Relaxed structures from a DFT study of a Si dangling bond (backed by three Si, a centre of the Pb family) near the interface of Si2N2O on Si(001)

They can include metastable forms and reference structures, such as a clean host or a free molecule. Learned potentials proposed many of the starting structures, and made any amorphous part.

A reaction's end (H9N50O26Si161, net moment 1 μB), relaxed in r2SCAN:
246
Lattice="11.5491 0 0 0 11.5491 0 -0.0578 0.2343 28.0609" pbc="T T T"
O 7.363 7.456 0.099
N 11.328 0.221 0.16
N 3.506 3.32 0.354
Si 9.497 3.896 0.717
Si 6.545 11.471 0.669
Si 1.383 0.319 0.891
Si 5.107 3.685 0.917
Si 5.905 7.615 0.875
Si 1.368 7.753 0.911
Si 9.702 0.084 0.978
Si 10.48 7.793 0.992
Si 2.081 4.006 1.143
Si 1.896 9.796 2.039
Si 5.815 1.796 2.102
Si 9.62 5.855 2.077
Si 5.964 9.634 2.098
Si 9.522 2.048 2.246
Si 5.587 5.693 2.186
Si 9.753 9.662 2.248
Si 1.67 2.071 2.412
Si 1.92 5.965 2.367
Si 7.641 5.798 3.448
Si 3.896 9.746 3.376
Si 3.805 1.906 3.485
Si 7.621 1.976 3.591
Si 11.468 5.764 3.597
Si 7.784 9.609 3.571
Si 0.087 9.737 3.615
Si 11.355 2.029 3.738
Si 3.825 5.915 3.691
Si 3.823 3.868 4.875
Si 7.656 3.922 4.904
Si 7.671 7.693 4.914
Si 11.522 7.755 4.917
Si 3.858 7.886 4.916
Si 3.819 11.583 4.888
Si 7.687 11.571 4.916
Si 11.5 0.065 5.013
Si 11.462 3.934 5.047
Si 1.912 0.063 6.298
Si 1.912 3.886 6.271
Si 5.726 3.919 6.264
Si 9.529 3.923 6.34
Si 9.591 7.741 6.298
Si 1.911 7.777 6.271
Si 5.757 7.792 6.304
Si 5.744 11.599 6.264
Si 9.566 11.587 6.338
Si 5.731 1.99 7.63
Si 1.917 5.82 7.609
Si 5.715 5.833 7.641
Si 1.897 1.99 7.654
Si 9.562 1.985 7.673
Si 9.568 5.832 7.688
Si 1.88 9.69 7.657
Si 5.741 9.713 7.671
Si 9.559 9.666 7.684
Si 3.805 2.004 9.017
Si 7.637 1.996 9.025
Si 11.509 1.996 9.007
Si -0.011 5.797 8.984
Si 3.795 5.81 9.015
Si 7.631 5.826 9.028
Si 3.805 9.704 9.029
Si 11.509 9.684 9.025
Si 7.642 9.713 9.058
Si -0.021 7.716 10.33
Si 3.792 7.743 10.341
Si 3.776 0.102 10.396
Si 7.636 0.107 10.42
Si 11.504 0.087 10.373
Si 3.782 3.902 10.424
Si 7.639 3.899 10.419
Si 11.519 3.9 10.404
Si 7.624 7.756 10.362
Si 9.589 7.719 11.648
Si 9.595 0.103 11.741
Si 5.694 7.713 11.702
Si 1.884 7.751 11.71
Si 1.85 0.123 11.776
Si 5.689 0.136 11.763
Si 1.862 3.9 11.824
Si 5.703 3.884 11.784
Si 9.588 3.894 11.77
Si 9.592 9.646 12.958
Si 1.797 9.691 13.034
Si 5.621 9.679 12.953
Si 5.728 5.81 13.118
Si 1.888 5.873 13.134
Si 9.549 5.855 13.08
Si 5.694 2.022 13.245
Si 9.637 1.987 13.186
Si 1.868 1.998 13.266
Si 7.601 9.586 14.145
Si 3.721 9.709 14.341
Si 11.457 5.995 14.425
Si 11.426 9.714 14.425
Si 7.705 1.974 14.523
Si 3.832 5.811 14.51
Si 7.658 5.766 14.498
Si 3.773 2.006 14.71
Si 11.504 2.041 14.701
Si 7.615 11.394 15.544
Si 7.432 7.798 15.646
Si 3.676 7.816 15.71
Si 0.043 4.195 15.859
Si 11.313 7.872 15.891
Si 3.772 11.465 15.903
Si 7.862 3.888 15.955
Si 11.43 11.504 15.955
Si 3.834 4.022 16.084
Si 5.823 10.743 16.889
Si 5.538 8.24 17.036
Si 9.219 8.244 17.039
Si 1.782 7.866 17.104
Si 9.34 11.197 17.088
Si 5.919 3.689 17.234
Si 1.858 4.654 17.335
Si 1.824 11.118 17.268
Si 9.829 4.381 17.397
O 9.171 1.038 17.939
H 10.81 2.473 17.905
N 1.898 9.453 17.989
N 9.079 9.722 18.043
N 1.737 6.304 18.057
N 6.077 2.234 18.3
H 7.705 6.883 18.335
O 10.341 3.13 18.434
O 5.421 7.287 18.423
O 1.603 3.52 18.511
N 1.956 0.671 18.618
N 6.352 4.74 18.632
N 8.575 7.363 18.574
Si 6.184 0.527 18.734
Si 9.72 6.101 19.175
Si 8.888 1.547 19.446
Si 1.773 2.214 19.441
Si 5.52 5.998 19.444
Si 6.645 3.303 19.535
Si 8.357 8.978 19.458
N 11.076 7.077 19.65
N 4.891 11.212 19.608
Si 3.349 0.342 19.72
Si 1.17 6.562 19.695
Si 1.674 9.469 19.692
N 7.543 0.506 19.858
O 6.846 9.366 19.906
N 3.41 2.044 19.996
N 8.223 3.046 20.012
N 4.13 5.165 20.023
O 0.09 9.678 20.041
O 10.14 1.164 20.412
H 9.068 5.542 20.367
N 2.123 7.927 20.355
N 2.549 10.628 20.609
Si 4.133 3.417 20.686
Si 10.889 8.418 20.735
Si 5.539 10.008 20.745
N 1.347 5.318 20.799
O 6.37 6.519 20.782
N 0.834 2.486 20.941
O 5.724 3.17 20.879
N 9.23 8.707 20.909
Si 3.009 5.476 21.265
N 4.76 8.576 21.418
Si 7.543 0.329 21.564
Si 10.864 2.05 21.57
Si 8.447 3.255 21.721
O 10.065 3.476 21.79
Si 1.348 3.898 21.798
Si 3.108 8.133 21.819
N 3.065 3.882 21.885
N 6.076 11.123 21.98
Si 5.953 7.437 22.086
H 7.713 4.405 22.221
O -0.007 8.222 22.203
Si 2.46 10.779 22.285
N 8.769 10.948 22.294
N 8.069 1.74 22.492
N 3.063 6.588 22.532
Si 8.705 9.27 22.475
N 7.188 8.475 22.737
O 3.656 11.737 22.691
O 1.108 11.412 22.844
N 2.638 9.264 23
Si 5.174 0.323 23.207
N 10.777 1.397 23.193
Si 9.17 0.684 23.396
N 5.196 2.035 23.381
H 6.071 2.536 23.446
N 0.82 4.253 23.443
N 5.405 6.367 23.438
H 6.797 8.831 23.61
Si 11.118 8.07 23.765
Si 0.832 1.076 23.886
O 7.966 6.065 23.855
N 10.553 6.492 23.934
N 9.742 9.108 23.913
N 2.219 2.116 23.953
Si 3.796 5.968 23.997
Si 3.893 2.595 24.302
N 3.514 4.306 24.441
Si 11.333 5.094 24.432
Si 6.545 5.955 24.599
Si 1.907 3.667 24.672
Si 2.221 9.359 24.655
Si 9.224 5.936 24.819
N 0.904 8.214 24.85
N 5.419 11.343 24.804
N 8.529 11.544 24.883
N 9.884 4.346 25.01
H 1.807 10.697 24.957
H 5.228 10.395 25.104
O 6.567 4.455 25.212
Si 9.211 10.019 25.28
O 0.574 0.707 25.445
N 3.232 6.781 25.412
O 3.477 9.293 25.749
O 6.442 7.098 25.762
N 0.682 5.529 25.879
Si 1.532 6.975 25.882
N 4.133 2.058 25.967
Si 5.422 0.955 26.067
N 6.866 1.938 26.127
O 8.081 9.176 26.104
O 8.925 6.674 26.235
N 9.796 1.725 26.3
N 1.638 3.23 26.332
O 10.424 10.478 26.27
Si 8.261 0.965 26.353
Si 9.765 3.42 26.439
Si 10.983 0.469 26.537
Si 6.88 3.606 26.59
Si 7.704 7.689 26.603
Si 3.568 7.938 26.661
Si 2.946 2.419 27.146
Si 0.802 4.407 27.262
N 8.373 3.868 27.355
N 2.006 7.663 27.396
O 5.452 11.636 27.452
O 5.781 4.214 27.566
H 10.02 8.176 27.64
N 10.79 3.966 27.689
O 4.736 8.015 27.734
O 2.407 0.999 27.783
N 8.146 0.273 27.988

A reaction's end (H9N50O26Si161, net moment 1 μB), relaxed in r2SCAN:
246
Lattice="11.5491 0 0 0 11.5491 0 -0.0578 0.2343 28.0609" pbc="T T T"
O 7.356 7.487 0.116
N 11.325 0.243 0.174
N 3.498 3.341 0.358
Si 9.49 3.92 0.727
Si 6.537 11.492 0.689
Si 1.382 0.337 0.904
Si 5.099 3.707 0.924
Si 5.89 7.641 0.882
Si 1.361 7.775 0.917
Si 9.7 0.105 0.998
Si 10.479 7.815 0.996
Si 2.076 4.03 1.152
Si 1.899 9.814 2.043
Si 5.816 1.821 2.107
Si 9.625 5.878 2.08
Si 5.961 9.655 2.108
Si 5.588 5.714 2.188
Si 9.528 2.073 2.253
Si 9.756 9.679 2.257
Si 1.674 2.092 2.417
Si 1.923 5.99 2.37
Si 7.647 5.823 3.444
Si 3.899 9.766 3.38
Si 3.811 1.929 3.487
Si 7.627 2 3.591
Si 11.474 5.785 3.599
Si 7.788 9.627 3.574
Si 0.094 9.754 3.62
Si 11.361 2.048 3.743
Si 3.829 5.936 3.693
Si 7.703 0.042 4.912
Si 3.833 0.054 4.886
Si 3.836 3.89 4.874
Si 7.675 3.948 4.897
Si 7.686 7.711 4.915
Si 11.537 7.773 4.922
Si 3.872 7.905 4.917
Si 11.516 0.083 5.015
Si 11.479 3.955 5.048
Si 1.931 0.082 6.296
Si 5.763 0.071 6.256
Si 9.582 0.056 6.336
Si 1.93 3.904 6.272
Si 5.749 3.947 6.25
Si 9.546 3.945 6.337
Si 1.93 7.794 6.272
Si 5.774 7.81 6.301
Si 9.608 7.759 6.298
Si 5.768 2.018 7.607
Si 1.943 5.837 7.61
Si 5.742 5.851 7.635
Si 1.928 2.006 7.651
Si 9.589 2.004 7.666
Si 9.593 5.85 7.687
Si 1.907 9.708 7.651
Si 5.769 9.732 7.659
Si 9.582 9.684 7.68
Si -0.011 2.01 8.997
Si 3.856 2.032 8.991
Si 7.664 2.015 9.013
Si 0.017 5.813 8.982
Si 3.828 5.824 9.01
Si 7.657 5.842 9.025
Si -0.012 9.702 9.015
Si 3.84 9.723 9.015
Si 7.665 9.728 9.05
Si 0.015 7.736 10.321
Si 3.837 7.762 10.325
Si -0.006 0.102 10.363
Si 3.847 0.132 10.359
Si 7.669 0.125 10.404
Si 0.006 3.911 10.397
Si 3.828 3.912 10.414
Si 7.671 3.912 10.412
Si 7.653 7.772 10.357
Si 9.624 7.739 11.633
Si 9.623 0.114 11.721
Si 1.928 0.176 11.717
Si 5.728 7.724 11.705
Si 1.932 7.775 11.686
Si 5.737 0.135 11.763
Si 1.907 3.909 11.808
Si 5.744 3.888 11.786
Si 9.623 3.902 11.757
Si 9.635 9.665 12.944
Si 5.698 9.68 12.972
Si 1.921 9.757 12.952
Si 5.762 5.816 13.12
Si 1.946 5.886 13.099
Si 9.589 5.868 13.053
Si 5.731 2.017 13.245
Si 9.668 1.992 13.169
Si 1.906 2.007 13.255
Si 7.668 9.538 14.187
Si 3.788 9.71 14.343
Si 0.013 9.84 14.275
Si 11.517 6.022 14.367
Si 7.742 1.94 14.52
Si 3.862 5.817 14.513
Si 7.701 5.781 14.477
Si -0.018 2.043 14.682
Si 3.807 1.996 14.71
Si 7.664 11.364 15.568
Si 3.792 7.818 15.725
Si 7.6 7.756 15.728
Si -0.006 8.011 15.661
Si 0.053 4.204 15.801
Si 7.858 3.882 15.904
Si 3.817 11.459 15.915
Si 11.454 11.505 15.94
Si 3.826 4.016 16.084
Si 9.562 8.238 16.884
Si 5.869 10.699 16.895
Si 1.867 7.882 17.076
Si 5.662 8.19 17.067
Si 9.369 11.094 17.127
Si 5.919 3.698 17.2
Si 9.8 4.462 17.272
Si 1.827 4.664 17.313
Si 1.843 11.12 17.251
O 9.239 0.962 17.985
N 1.7 6.313 18.035
N 1.918 9.461 17.985
N 9.107 9.596 18.051
N 6.073 2.212 18.263
Si 9.781 6.619 18.446
O 5.333 7.281 18.45
O 10.225 3.332 18.481
O 1.458 3.512 18.497
N 1.953 0.678 18.609
H 11.187 3.373 18.619
N 6.327 4.706 18.643
Si 6.168 0.51 18.722
N 8.267 7.172 19.097
Si 1.751 2.21 19.43
Si 5.515 5.998 19.439
Si 8.906 1.468 19.456
Si 6.555 3.267 19.507
Si 8.316 8.868 19.476
N 11.031 7.065 19.644
N 4.876 11.235 19.615
Si 3.33 0.352 19.717
H 8.814 3.842 19.659
Si 1.126 6.575 19.68
Si 1.668 9.468 19.684
N 7.49 0.616 19.912
H 7.94 6.702 19.935
O 6.85 9.45 19.946
N 3.384 2.067 19.987
N 8.222 3.091 20.018
N 4.129 5.141 20.025
O 0.091 9.675 20.04
N 2.119 7.924 20.344
O 10.123 1.188 20.465
N 2.532 10.64 20.609
Si 4.114 3.423 20.702
Si 10.859 8.417 20.727
N 1.345 5.327 20.783
O 6.29 6.484 20.848
Si 5.522 10.029 20.758
N 0.798 2.518 20.936
O 5.714 3.114 20.884
N 9.24 8.803 20.947
Si 3.002 5.492 21.254
N 4.742 8.602 21.435
Si 7.491 0.354 21.611
Si 10.853 2.082 21.612
Si 8.406 3.27 21.847
O 10.012 3.508 21.79
Si 1.34 3.925 21.799
Si 3.084 8.147 21.814
N 3.051 3.898 21.897
N 6.029 11.155 22.001
Si 5.918 7.465 22.123
H 7.669 4.464 22.221
O -0.013 8.203 22.192
Si 2.42 10.795 22.283
N 8.725 10.998 22.331
N 8.017 1.773 22.546
N 3.058 6.6 22.526
Si 8.695 9.309 22.485
O 3.608 0.21 22.709
N 7.178 8.495 22.756
O 1.07 11.447 22.836
N 2.601 9.279 22.992
Si 5.123 0.343 23.23
N 10.748 1.441 23.225
Si 9.146 0.706 23.438
N 5.157 2.057 23.392
N 0.793 4.27 23.437
H 6.04 2.531 23.529
N 5.384 6.398 23.474
H 6.811 8.816 23.653
Si 11.104 8.088 23.754
Si 0.817 1.096 23.904
O 7.943 6.077 23.873
N 10.527 6.514 23.944
N 9.742 9.146 23.916
N 2.191 2.144 23.966
Si 3.775 5.99 24.006
Si 3.861 2.619 24.322
Si 11.312 5.116 24.43
N 3.485 4.331 24.454
Si 6.524 5.973 24.627
Si 1.877 3.7 24.689
Si 2.199 9.373 24.652
Si 9.206 5.956 24.834
N 0.884 8.228 24.85
N 5.393 11.365 24.82
H 1.784 10.712 24.941
N 8.514 11.563 24.913
N 9.865 4.361 25.009
H 5.223 10.414 25.12
O 6.55 4.463 25.217
Si 9.207 10.036 25.295
N 3.214 6.808 25.414
O 0.56 0.716 25.457
O 3.455 9.316 25.748
O 6.434 7.108 25.793
N 0.685 5.532 25.866
Si 1.517 6.993 25.884
N 4.119 2.08 25.979
Si 5.407 0.974 26.086
N 6.854 1.955 26.138
O 8.073 9.187 26.105
N 9.787 1.746 26.312
N 1.621 3.24 26.345
O 8.916 6.688 26.253
O 10.413 10.497 26.289
Si 8.25 0.987 26.382
Si 9.753 3.441 26.447
Si 10.974 0.487 26.557
Si 6.867 3.623 26.602
Si 7.699 7.707 26.624
Si 3.551 7.963 26.665
Si 2.933 2.438 27.16
Si 0.793 4.426 27.272
N 8.361 3.887 27.362
N 1.99 7.681 27.397
O 5.446 11.655 27.466
O 5.767 4.24 27.568
H 10.018 8.198 27.644
N 10.777 3.999 27.689
O 4.723 8.043 27.735
O 2.402 1.013 27.789
N 8.139 0.295 28.008

A reaction's end (H9N50O26Si161, net moment 1 μB), relaxed in r2SCAN:
246
Lattice="11.5491 0 0 0 11.5491 0 -0.0578 0.2343 28.0609" pbc="T T T"
O 7.353 7.483 0.114
N 11.32 0.242 0.176
N 3.495 3.339 0.366
Si 9.487 3.921 0.726
Si 6.533 11.492 0.68
Si 1.376 0.341 0.898
Si 5.095 3.707 0.926
Si 5.888 7.637 0.875
Si 1.36 7.775 0.918
Si 9.695 0.107 0.992
Si 10.474 7.815 0.999
Si 2.07 4.03 1.146
Si 1.896 9.817 2.043
Si 5.813 1.818 2.109
Si 9.62 5.878 2.086
Si 5.96 9.652 2.103
Si 5.583 5.715 2.191
Si 9.523 2.071 2.256
Si 9.755 9.683 2.257
Si 1.669 2.093 2.417
Si 1.92 5.986 2.37
Si 3.896 9.765 3.38
Si 3.806 1.923 3.487
Si 7.642 5.82 3.45
Si 7.622 1.997 3.595
Si 11.473 5.78 3.602
Si 7.784 9.625 3.573
Si 0.093 9.755 3.62
Si 11.358 2.048 3.746
Si 3.824 5.933 3.693
Si 3.829 0.052 4.887
Si 3.833 3.885 4.871
Si 7.671 3.944 4.9
Si 7.681 7.71 4.913
Si 11.537 7.771 4.918
Si 3.865 7.902 4.912
Si 7.699 11.588 4.913
Si 11.514 0.082 5.016
Si 11.477 3.952 5.052
Si 1.929 0.076 6.3
Si 5.758 0.067 6.259
Si 9.58 0.052 6.335
Si 1.93 3.899 6.273
Si 5.743 3.943 6.251
Si 9.543 3.942 6.338
Si 1.929 7.79 6.273
Si 5.766 7.807 6.296
Si 9.607 7.754 6.293
Si 5.764 2.016 7.612
Si 1.945 5.832 7.612
Si 5.734 5.849 7.634
Si 1.929 2.002 7.655
Si 9.585 2.001 7.665
Si 9.591 5.848 7.686
Si 1.906 9.701 7.659
Si 5.759 9.726 7.66
Si 9.581 9.678 7.679
Si -0.015 2.006 8.995
Si 3.853 2.03 9.001
Si 7.664 2.013 9.014
Si 0.016 5.809 8.978
Si 3.827 5.822 9.018
Si 7.653 5.843 9.017
Si -0.015 9.691 9.017
Si 3.835 9.719 9.029
Si 7.659 9.714 9.039
Si 0.009 7.725 10.324
Si 3.831 7.755 10.341
Si -0.011 0.094 10.354
Si 3.842 0.134 10.374
Si 7.655 0.109 10.384
Si 0.005 3.909 10.391
Si 3.83 3.912 10.425
Si 7.669 3.916 10.402
Si 7.646 7.767 10.354
Si 9.614 7.723 11.634
Si 1.911 0.17 11.725
Si 5.731 7.721 11.714
Si 1.919 7.769 11.7
Si 9.612 11.635 11.699
Si 5.745 0.13 11.771
Si 1.899 3.913 11.815
Si 5.758 3.887 11.795
Si 9.625 3.905 11.754
Si 9.618 9.65 12.942
Si 5.692 9.677 12.982
Si 1.904 9.752 12.963
Si 9.627 1.968 13.098
Si 5.774 5.814 13.13
Si 1.934 5.884 13.122
Si 9.579 5.861 13.068
Si 1.938 2.012 13.245
Si 5.782 2.013 13.249
Si 7.66 9.533 14.199
Si 3.775 9.715 14.343
Si -0.012 9.832 14.277
Si 11.498 6.024 14.391
Si 7.791 1.937 14.547
Si 3.87 5.817 14.508
Si 7.702 5.759 14.506
Si 3.853 2.001 14.681
Si 0.447 2.052 15.127
Si 7.652 11.356 15.583
Si 3.779 7.819 15.72
Si 7.593 7.751 15.74
Si -0.017 8.018 15.685
Si 0.019 4.277 15.897
Si 3.793 11.468 15.905
Si 7.86 3.865 15.96
Si 11.407 11.431 15.986
H 1.655 2.045 16.072
Si 3.826 4.016 16.065
Si 9.547 8.231 16.912
Si 5.837 10.709 16.9
Si 1.87 7.891 17.102
Si 5.645 8.191 17.071
Si 5.895 3.675 17.233
Si 9.329 11.106 17.175
Si 1.839 4.695 17.349
Si 1.821 11.105 17.272
Si 9.796 4.424 17.403
O 9.226 1 17.979
N 1.935 9.455 18.007
N 1.718 6.346 18.06
N 9.084 9.587 18.067
N 6.057 2.207 18.282
O 5.307 7.285 18.442
O 1.613 3.558 18.52
Si 9.76 6.607 18.479
N 1.93 0.671 18.613
O 10.352 3.339 18.568
N 6.282 4.706 18.634
Si 6.155 0.508 18.736
N 8.248 7.164 19.108
Si 1.734 2.224 19.416
H 10.311 3.744 19.444
Si 5.481 5.993 19.434
Si 8.856 1.504 19.464
Si 6.601 3.279 19.527
Si 8.287 8.857 19.494
N 4.854 11.219 19.608
Si 3.313 0.353 19.723
Si 1.116 6.583 19.702
N 11.018 7.069 19.654
Si 1.66 9.47 19.705
N 7.501 0.505 19.877
H 7.903 6.677 19.929
O 6.807 9.398 19.945
N 3.365 2.051 19.998
N 8.191 3.034 20.001
N 4.087 5.157 20.015
O 0.077 9.675 20.033
N 2.099 7.929 20.371
O 10.099 1.163 20.452
N 2.52 10.643 20.625
Si 4.093 3.426 20.68
Si 10.843 8.426 20.732
N 1.314 5.335 20.803
O 6.258 6.486 20.84
Si 5.503 10.024 20.759
N 0.791 2.506 20.929
O 5.683 3.148 20.873
N 9.222 8.801 20.956
Si 2.978 5.489 21.262
N 4.72 8.603 21.45
Si 7.495 0.35 21.589
Si 10.838 2.058 21.588
Si 8.409 3.271 21.707
O 10.034 3.499 21.746
Si 1.319 3.913 21.792
Si 3.07 8.144 21.833
N 3.032 3.893 21.89
N 6.024 11.152 21.992
Si 5.901 7.463 22.118
H 7.695 4.45 22.176
O -0.029 8.22 22.199
Si 2.417 10.793 22.297
N 8.708 10.989 22.348
N 8.028 1.779 22.509
N 3.039 6.594 22.54
Si 8.676 9.306 22.495
O 3.608 0.193 22.743
N 7.159 8.49 22.757
O 1.064 11.435 22.852
N 2.587 9.275 23.01
Si 5.133 0.337 23.227
N 10.742 1.438 23.218
Si 9.127 0.725 23.421
N 5.163 2.048 23.395
H 6.039 2.551 23.43
N 0.788 4.265 23.446
N 5.372 6.398 23.477
H 6.771 8.835 23.637
Si 11.092 8.09 23.759
Si 0.802 1.099 23.898
O 7.937 6.081 23.874
N 10.525 6.511 23.943
N 9.724 9.137 23.93
N 2.191 2.134 23.968
Si 3.766 5.984 24.007
Si 3.865 2.615 24.31
Si 11.306 5.113 24.433
N 3.484 4.324 24.452
Si 6.518 5.979 24.623
Si 1.878 3.686 24.676
Si 2.186 9.377 24.663
Si 9.201 5.958 24.83
N 5.405 11.363 24.823
N 0.87 8.232 24.862
N 8.513 11.577 24.917
N 9.859 4.365 25.021
H 1.772 10.714 24.969
H 5.22 10.415 25.126
O 6.544 4.476 25.23
Si 9.197 10.045 25.295
N 3.202 6.797 25.424
O 0.551 0.73 25.459
O 6.426 7.119 25.791
O 3.447 9.312 25.757
N 0.661 5.545 25.881
Si 1.504 6.995 25.886
N 4.117 2.081 25.977
Si 5.407 0.979 26.078
O 8.067 9.203 26.123
N 6.851 1.963 26.154
O 8.912 6.698 26.25
N 9.781 1.752 26.333
N 1.622 3.249 26.344
O 10.405 10.502 26.296
Si 8.246 0.991 26.378
Si 9.749 3.447 26.452
Si 10.966 0.491 26.553
Si 6.865 3.631 26.605
Si 7.693 7.714 26.616
Si 3.544 7.956 26.664
Si 2.932 2.441 27.151
Si 0.788 4.43 27.265
N 8.358 3.895 27.373
N 1.982 7.681 27.404
O 5.438 11.66 27.467
O 5.769 4.248 27.581
H 10.018 8.192 27.647
N 10.777 3.996 27.701
O 4.71 8.034 27.745
O 2.399 1.019 27.793
N 8.134 0.295 28.013

A reaction's end (H9N50O26Si161, net moment 1 μB), relaxed in HSE06:
246
Lattice="11.5491 0 0 0 11.5491 0 -0.0578 0.2343 28.0609" pbc="T T T"
O 7.344 7.51 0.114
N 11.323 0.233 0.161
N 3.501 3.323 0.369
Si 9.501 3.907 0.734
Si 6.541 11.496 0.674
Si 1.377 0.326 0.895
Si 5.098 3.691 0.939
Si 5.878 7.642 0.877
Si 1.354 7.76 0.92
Si 9.7 0.097 0.98
Si 10.473 7.8 1.016
Si 2.08 4.012 1.155
Si 1.885 9.802 2.045
Si 5.815 1.804 2.119
Si 9.62 5.86 2.095
Si 5.952 9.655 2.102
Si 5.582 5.709 2.189
Si 9.527 2.054 2.254
Si 9.749 9.675 2.256
Si 1.67 2.073 2.417
Si 1.918 5.974 2.372
Si 7.637 5.803 3.45
Si 3.889 9.753 3.379
Si 3.805 1.905 3.488
Si 7.626 1.979 3.597
Si 11.47 5.763 3.603
Si 7.778 9.612 3.571
Si 0.083 9.738 3.621
Si 11.357 2.027 3.745
Si 3.823 5.92 3.696
Si 3.827 3.868 4.87
Si 7.665 3.927 4.901
Si 7.674 7.693 4.913
Si 11.525 7.753 4.919
Si 3.86 7.89 4.917
Si 3.821 11.583 4.89
Si 7.692 11.569 4.915
Si 11.505 0.063 5.017
Si 11.471 3.932 5.051
Si 1.918 0.057 6.297
Si 1.922 3.876 6.271
Si 5.736 3.918 6.251
Si 9.536 3.92 6.339
Si 9.596 7.735 6.297
Si 1.916 7.77 6.271
Si 5.761 7.786 6.301
Si 5.75 11.593 6.258
Si 9.571 11.58 6.337
Si 5.751 1.988 7.61
Si 1.929 5.809 7.607
Si 5.726 5.823 7.633
Si 1.913 1.978 7.652
Si 9.574 1.978 7.667
Si 9.578 5.825 7.687
Si 1.889 9.682 7.651
Si 5.752 9.704 7.663
Si 9.567 9.658 7.681
Si 3.837 1.994 8.993
Si 7.648 1.984 9.014
Si 11.522 1.98 8.999
Si 0.002 5.781 8.98
Si 3.81 5.788 9.009
Si 7.64 5.811 9.023
Si 3.817 9.69 9.015
Si 11.52 9.673 9.017
Si 7.65 9.699 9.05
Si -0.003 7.704 10.317
Si 3.808 7.725 10.322
Si 3.823 0.094 10.365
Si 7.65 0.094 10.406
Si -0.014 3.878 10.399
Si 3.804 3.873 10.413
Si 7.652 3.88 10.411
Si 7.633 7.741 10.353
Si 11.523 11.621 10.366
Si 9.605 7.702 11.626
Si 1.903 0.136 11.724
Si 1.906 7.727 11.692
Si 5.701 7.697 11.691
Si 9.603 11.63 11.726
Si 5.716 0.099 11.763
Si 5.72 3.847 11.779
Si 1.885 3.866 11.811
Si 9.602 3.865 11.757
Si 9.614 9.624 12.939
Si 9.563 5.833 13.048
Si 5.677 9.644 12.972
Si 1.904 9.709 12.951
Si 1.909 5.835 13.111
Si 5.718 5.786 13.09
Si 5.706 1.978 13.245
Si 9.641 1.957 13.178
Si 1.881 1.967 13.264
Si 7.649 9.496 14.182
Si 3.77 9.686 14.345
Si -0.007 9.768 14.268
Si 7.651 5.756 14.433
Si 11.476 5.954 14.389
Si 7.716 1.894 14.529
Si 3.836 5.797 14.504
Si 3.785 1.972 14.712
Si 11.5 1.988 14.698
Si 7.662 11.308 15.576
Si 7.56 7.704 15.712
Si 3.769 7.795 15.724
Si -0.03 7.945 15.67
Si 7.778 3.875 15.861
Si 0.003 4.147 15.855
Si 3.806 11.434 15.917
Si 11.443 11.419 15.933
Si 3.786 4.005 16.07
Si 9.531 8.068 16.885
Si 5.86 10.686 16.907
Si 1.85 7.859 17.083
Si 5.639 8.181 17.063
Si 9.372 10.93 17.119
Si 5.873 3.704 17.201
Si 9.687 4.372 17.278
Si 1.8 4.643 17.33
Si 1.838 11.098 17.261
H 10.507 2.348 17.769
N 1.688 6.297 18.039
N 1.911 9.44 17.984
N 9.108 9.436 18.02
O 9.291 0.703 18.063
N 6.068 2.229 18.24
O 9.971 2.941 18.314
O 5.329 7.281 18.449
O 1.494 3.504 18.5
Si 9.765 6.51 18.526
N 1.945 0.669 18.611
N 6.29 4.702 18.634
Si 6.179 0.535 18.72
N 8.261 7.097 19.156
Si 8.957 1.6 19.359
Si 1.735 2.214 19.438
Si 5.494 5.995 19.437
Si 6.54 3.265 19.51
Si 8.316 8.806 19.476
N 4.884 11.246 19.606
Si 3.329 0.35 19.713
H 8.697 4.028 19.712
Si 1.131 6.558 19.688
N 11.028 7.03 19.66
Si 1.671 9.453 19.684
N 7.495 0.755 19.881
O 6.876 9.474 19.923
N 3.367 2.058 19.994
N 8.207 3.195 20.041
N 4.111 5.137 20.018
H 7.917 6.656 20.001
O 0.096 9.645 20.037
N 2.124 7.911 20.342
O 10.095 1.265 20.454
N 2.543 10.626 20.604
Si 4.097 3.424 20.692
Si 10.861 8.396 20.726
N 1.35 5.327 20.802
Si 5.548 10.049 20.75
O 5.691 3.117 20.878
O 6.257 6.484 20.852
N 9.244 8.79 20.939
N 0.802 2.524 20.951
Si 3.004 5.495 21.26
N 4.752 8.628 21.433
Si 7.527 0.402 21.561
Si 10.843 2.117 21.608
O 10.015 3.546 21.806
Si 1.348 3.922 21.811
Si 3.096 8.158 21.804
Si 8.411 3.298 21.859
N 3.058 3.903 21.906
N 6.066 11.191 21.97
Si 5.911 7.478 22.125
O -0.021 8.183 22.192
H 7.67 4.47 22.289
Si 2.437 10.796 22.279
N 8.739 11.015 22.297
N 8.036 1.79 22.537
N 3.088 6.611 22.519
Si 8.696 9.326 22.465
O 3.639 0.194 22.7
N 7.178 8.511 22.737
O 1.097 11.466 22.827
N 2.597 9.276 22.988
Si 5.153 0.356 23.211
N 10.755 1.448 23.21
Si 9.156 0.714 23.415
N 5.165 2.065 23.396
N 0.795 4.275 23.447
H 6.042 2.553 23.502
N 5.391 6.419 23.488
H 6.805 8.85 23.624
Si 11.097 8.086 23.751
Si 0.823 1.111 23.889
O 7.947 6.095 23.89
N 9.742 9.157 23.897
N 2.195 2.159 23.964
Si 3.782 5.999 24.006
N 10.525 6.517 23.97
Si 3.863 2.625 24.317
Si 11.311 5.115 24.439
N 3.491 4.341 24.456
Si 6.529 5.998 24.642
Si 2.189 9.364 24.645
Si 1.884 3.713 24.696
N 0.878 8.219 24.845
N 5.413 11.374 24.804
Si 9.204 5.959 24.854
H 1.752 10.699 24.928
N 8.527 11.574 24.896
N 9.866 4.369 25.026
H 5.205 10.432 25.107
O 6.56 4.497 25.25
Si 9.214 10.046 25.277
O 0.56 0.722 25.439
N 3.208 6.818 25.41
O 3.437 9.322 25.75
O 6.436 7.141 25.796
N 0.701 5.518 25.867
Si 1.514 6.99 25.879
N 4.122 2.082 25.973
Si 5.42 0.987 26.067
N 6.866 1.966 26.128
O 8.095 9.195 26.101
N 9.793 1.748 26.309
N 1.632 3.237 26.348
O 8.905 6.689 26.27
O 10.418 10.503 26.271
Si 8.258 0.99 26.369
Si 10.977 0.489 26.541
Si 9.76 3.44 26.455
Si 6.88 3.627 26.613
Si 7.702 7.726 26.627
Si 3.536 7.97 26.664
Si 2.939 2.429 27.16
Si 0.802 4.415 27.273
N 8.373 3.879 27.376
N 1.977 7.677 27.396
O 5.457 11.671 27.451
O 5.782 4.214 27.595
N 10.787 3.992 27.696
O 4.703 8.035 27.74
H 10.012 8.176 27.665
O 2.4 1.008 27.79
N 8.142 0.297 27.995
